Relaxed structures from a DFT study of cleavage through a sheet of Sb on Cu sites in the (100) plane of Cu (Fm-3m); 3.92 Sb per nm² or 1 per 4 primitive cells of the plane, neutral cell, cut between atomic planes 1.79 Å apart

They can include metastable forms, forms that only their symmetry keeps from distorting, and reference structures, such as a clean host or a free molecule. Many lattices were held, and may come from another functional. Learned potentials proposed many of the starting structures, and made any amorphous part.

A slab (8 Cu atoms), relaxed in r2SCAN with the first 2 atoms held:
8
Lattice="2.5267 0 0 0 2.5267 0 0 0 25" pbc="T T F"
Cu 2.526 0.002 11.611
Cu 1.262 1.265 13.397
Cu 1.262 1.268 6.285
Cu 2.526 0.004 8.019
Cu 1.262 1.266 9.818
Cu 2.526 0 15.19
Cu 1.262 1.262 16.989
Cu 2.526 2.525 18.723

A slab (32 Cu atoms), relaxed in r2SCAN with the first 8 atoms held:
32
Lattice="5.0534 0 0 0 5.0534 0 0 0 25" pbc="T T F"
Cu 2.526 0.001 11.61
Cu 5.053 0.001 11.61
Cu 2.526 2.527 11.61
Cu 5.053 2.527 11.61
Cu 1.263 1.264 13.397
Cu 3.79 1.264 13.397
Cu 1.263 3.791 13.397
Cu 3.79 3.791 13.397
Cu 1.274 1.257 6.284
Cu 3.801 1.272 6.284
Cu 1.251 3.783 6.284
Cu 3.778 3.798 6.284
Cu 2.526 0.001 8.019
Cu 5.053 0.001 8.019
Cu 2.526 2.527 8.019
Cu 5.053 2.527 8.019
Cu 1.264 1.263 9.818
Cu 3.791 1.265 9.818
Cu 1.261 3.79 9.818
Cu 3.788 3.792 9.818
Cu 2.526 0.001 15.189
Cu 5.053 0.001 15.188
Cu 2.526 2.527 15.188
Cu 5.053 2.527 15.189
Cu 1.264 1.266 16.988
Cu 3.79 1.263 16.988
Cu 1.262 3.792 16.988
Cu 3.789 3.789 16.988
Cu 2.526 0.001 18.722
Cu 5.053 0.001 18.722
Cu 2.526 2.527 18.722
Cu 5.053 2.527 18.722

A slab (31 Cu and 1 Sb atoms), relaxed in r2SCAN with the first 8 atoms held:
32
Lattice="5.0534 0 0 0 5.0534 0 0 0 25" pbc="T T F"
Cu 0 0 11.61
Cu 2.526 0 11.61
Cu 0 2.526 11.61
Cu 2.526 2.526 11.61
Cu 1.263 1.263 13.397
Cu 3.79 1.263 13.397
Cu 1.263 3.79 13.397
Cu 3.79 3.79 13.397
Cu 1.264 1.264 6.295
Cu 3.789 1.264 6.295
Cu 1.264 3.788 6.295
Cu 3.789 3.788 6.295
Cu 0 0 8.028
Cu 2.526 0 8.024
Cu 0 2.526 8.024
Cu 2.526 2.526 8.024
Cu 1.264 1.264 9.821
Cu 3.789 1.264 9.821
Cu 1.264 3.788 9.821
Cu 3.789 3.788 9.821
Cu 0 0 15.173
Cu 2.526 0 15.184
Cu 0 2.526 15.184
Cu 2.526 2.526 15.211
Cu 1.25 1.25 16.978
Cu 3.803 1.25 16.978
Cu 1.25 3.803 16.978
Cu 3.803 3.803 16.978
Cu 2.526 0 18.74
Cu 0 2.526 18.74
Cu 2.526 2.526 18.691
Sb 0 0 19.342

A periodic cell of the crystal with a sheet of the guest (Cu31Sb), relaxed in r2SCAN with its height free:
{"group": "P4/mmm", "cell": {"a": 5.053, "c": 14.71}, "sites": [["Cu", "1a", 0, 0, 0], ["Cu", "1c", 0.5, 0.5, 0], ["Cu", "1d", 0.5, 0.5, 0.5], ["Cu", "2e", 0, 0.5, 0.5], ["Cu", "2f", 0, 0.5, 0], ["Cu", "2g", 0, 0, 0.2437], ["Cu", "2h", 0.5, 0.5, 0.2432], ["Cu", "4i", 0, 0.5, 0.244], ["Cu", "8r", 0.25, 0.25, 0.1217], ["Cu", "8r", 0.2554, 0.2554, 0.3666], ["Sb", "1b", 0, 0, 0.5]]}
